Relaxed surfaces of BaMg3P2CrO12 (P-3)

Miller indices refer to the conventional cell with roughly a = 4.9 Å, c = 22.0 Å. A slab's termination, or an adsorbate's site, needn't be the most stable one. Unless it was free, the lattice is the bulk crystal's, which may come from another functional.

A (0001) slab (2 Ba, 2 Cr, 6 Mg, 24 O and 4 P atoms), relaxed in r2SCAN+rVV10:
38
Lattice="4.8876 0 0 -2.4438 4.2328 0 0 0 37.5114" pbc="T T F"
O 0 2.822 7.898
Cr 0 2.822 9.454
O 0.764 1.454 10.048
O -1.567 2.845 10.048
O 0.803 4.167 10.048
Mg 2.444 1.411 11.18
Mg 0 0 11.296
O -0.773 1.569 12.398
O 1.472 2.778 12.398
O -0.698 4.118 12.398
P 0 2.822 12.914
O 0 2.822 14.426
Ba 2.444 1.411 14.996
O 0 0 15.559
P 0 0 17.07
O 3.414 0.056 17.586
O 0.785 1.248 17.586
O 3.132 2.929 17.586
Mg 0 2.822 18.654
Mg 2.444 1.411 18.858
O -0.688 1.304 19.926
O 1.658 2.985 19.926
O -0.97 4.177 19.926
P 0 0 20.442
O 0 0 21.952
Ba 0 2.822 22.515
O 2.444 1.411 23.085
P 2.444 1.411 24.597
O 3.142 0.115 25.113
O 0.972 1.454 25.113
O 3.217 2.664 25.113
Mg 0 0 26.216
Mg 0 2.822 26.332
O 1.641 0.065 27.463
O 4.011 1.388 27.463
O 1.68 2.779 27.463
Cr 2.444 1.411 28.057
O 2.444 1.411 29.613

A (0001) slab (4 Ba, 4 Cr, 12 Mg, 48 O and 8 P atoms), relaxed in r2SCAN+rVV10 with the first 40 atoms held:
76
Lattice="4.8876 0 0 -2.4438 4.2328 0 0 0 59.5845" pbc="T T F"
Mg 0 2.822 18.654
Mg 2.444 1.411 18.858
O -0.688 1.304 19.926
O 1.658 2.985 19.926
O -0.97 4.176 19.926
P 0 0 20.442
O 0 0 21.953
Ba 0 2.822 22.514
O 2.444 1.411 23.08
P 2.444 1.411 24.592
O 3.139 0.113 25.108
O 0.972 1.458 25.108
O 3.22 2.662 25.108
Mg 0 0 26.202
Mg 0 2.822 26.336
O 1.636 0.073 27.453
O 4.007 1.38 27.453
O 1.689 2.78 27.453
Cr 2.444 1.411 28.049
O 2.444 1.411 29.611
O 0 2.822 29.973
Cr 0 2.822 31.535
O 0.755 1.453 32.131
O -1.563 2.852 32.131
O 0.808 4.16 32.131
Mg 2.444 1.411 33.248
Mg 0 0 33.383
O -0.776 1.571 34.476
O 1.472 2.775 34.476
O -0.696 4.12 34.476
P 0 2.822 34.992
O 0 2.822 36.504
Ba 2.444 1.411 37.071
O 0 0 37.632
P 0 0 39.143
O 3.414 0.056 39.659
O 0.786 1.248 39.659
O 3.132 2.929 39.659
Mg 0 2.822 40.727
Mg 2.444 1.411 40.931
O 0 2.822 7.898
Cr 0 2.822 9.454
O 0.764 1.454 10.048
O -1.567 2.845 10.048
O 0.803 4.167 10.048
Mg 2.444 1.411 11.18
Mg 0 0 11.296
O -0.773 1.569 12.398
O 1.472 2.778 12.398
O -0.698 4.118 12.398
P 0 2.822 12.914
O 0 2.822 14.426
Ba 2.444 1.411 14.996
O 0 0 15.559
P 0 0 17.07
O 3.414 0.056 17.586
O 0.785 1.248 17.586
O 3.132 2.929 17.586
O -0.688 1.304 41.999
O 1.658 2.985 41.999
O -0.97 4.177 41.999
P 0 0 42.515
O 0 0 44.026
Ba 0 2.822 44.588
O 2.444 1.411 45.158
P 2.444 1.411 46.67
O 3.142 0.115 47.186
O 0.972 1.454 47.186
O 3.217 2.664 47.186
Mg 0 0 48.289
Mg 0 2.822 48.405
O 1.641 0.065 49.536
O 4.011 1.388 49.536
O 1.68 2.779 49.536
Cr 2.444 1.411 50.131
O 2.444 1.411 51.687
